Relaxed crystal structures

Ti3C2P2 (P-3m1), relaxed in r2SCAN:
{"group": "P-3m1", "cell": {"a": 3.159, "c": 10.157}, "sites": [["Ti", "1a", 0, 0, 0], ["C", "2d", "1/3", "2/3", 0.124], ["Ti", "2d", "2/3", "1/3", 0.234], ["P", "2c", 0, 0, 0.3985]]}

Mg4Ti3C2 (R-3m), relaxed in r2SCAN:
{"group": "R-3m", "cell": {"a": 3.117, "c": 52.569}, "sites": [["Ti", "3a", 0, 0, 0], ["C", "6c", 0, 0, 0.358], ["Ti", "6c", 0, 0, 0.289], ["Mg", "6c", 0, 0, 0.0925], ["Mg", "6c", 0, 0, 0.1913]]}

Mg3Ti3CdC2 (R3m), relaxed in r2SCAN:
{"group": "R3m", "cell": {"a": 3.116, "c": 51.899}, "sites": [["Ti", "3a", 0, 0, 0], ["C", "3a", 0, 0, 0.3583], ["C", "3a", 0, 0, 0.6417], ["Ti", "3a", 0, 0, 0.2885], ["Ti", "3a", 0, 0, 0.7116], ["Mg", "3a", 0, 0, 0.0937], ["Mg", "3a", 0, 0, 0.8106], ["Mg", "3a", 0, 0, 0.1938], ["Cd", "3a", 0, 0, 0.9084]]}

Ti5Si2C4 (P-3m1), no spin, relaxed in r2SCAN:
{"group": "P-3m1", "cell": {"a": 3.157, "c": 14.699}, "sites": [["Ti", "1a", 0, 0, 0], ["C", "2d", "1/3", "2/3", 0.084], ["Ti", "2d", "2/3", "1/3", 0.1641], ["C", "2c", 0, 0, 0.2534], ["Ti", "2d", "1/3", "2/3", 0.3266], ["Si", "2d", "2/3", "1/3", 0.4533]]}

Mg2Ti3CdC2 (P3m1), relaxed in r2SCAN:
{"group": "P3m1", "cell": {"a": 3.109, "c": 14.739}, "sites": [["Ti", "1a", 0, 0, 0], ["C", "1b", "1/3", "2/3", 0.0881], ["Ti", "1c", "2/3", "1/3", 0.1585], ["Mg", "1a", 0, 0, 0.3311], ["Mg", "1c", "2/3", "1/3", 0.5076], ["Cd", "1a", 0, 0, 0.6765], ["Ti", "1b", "1/3", "2/3", 0.8417], ["C", "1c", "2/3", "1/3", 0.9123]]}

Ti2B2C (R-3m), relaxed in PBEsol:
{"group": "R-3m", "cell": {"a": 3.029, "c": 16.99}, "sites": [["C", "3a", 0, 0, 0], ["Ti", "6c", 0, 0, 0.4032], ["B", "6c", 0, 0, 0.1683]]}

Ti2VB2C2 (R3m), relaxed in PBEsol:
{"group": "R3m", "cell": {"a": 2.999, "c": 24.048}, "sites": [["Ti", "3a", 0, 0, 0], ["C", "3a", 0, 0, 0.7181], ["C", "3a", 0, 0, 0.2807], ["Ti", "3a", 0, 0, 0.4349], ["V", "3a", 0, 0, 0.5677], ["B", "3a", 0, 0, 0.1688], ["B", "3a", 0, 0, 0.8375]]}

HfTi2B2C2 (R3m), relaxed in PBEsol:
{"group": "R3m", "cell": {"a": 3.098, "c": 24.996}, "sites": [["Ti", "3a", 0, 0, 0], ["C", "3a", 0, 0, 0.7163], ["C", "3a", 0, 0, 0.285], ["Ti", "3a", 0, 0, 0.4286], ["Hf", "3a", 0, 0, 0.5659], ["B", "3a", 0, 0, 0.1595], ["B", "3a", 0, 0, 0.8289]]}

Ti2VB2C2 (R3m), relaxed in r2SCAN:
{"group": "R3m", "cell": {"a": 3.012, "c": 24.325}, "sites": [["Ti", "3a", 0, 0, 0], ["C", "3a", 0, 0, 0.7179], ["C", "3a", 0, 0, 0.2807], ["Ti", "3a", 0, 0, 0.4347], ["V", "3a", 0, 0, 0.5676], ["B", "3a", 0, 0, 0.1684], ["B", "3a", 0, 0, 0.8378]]}
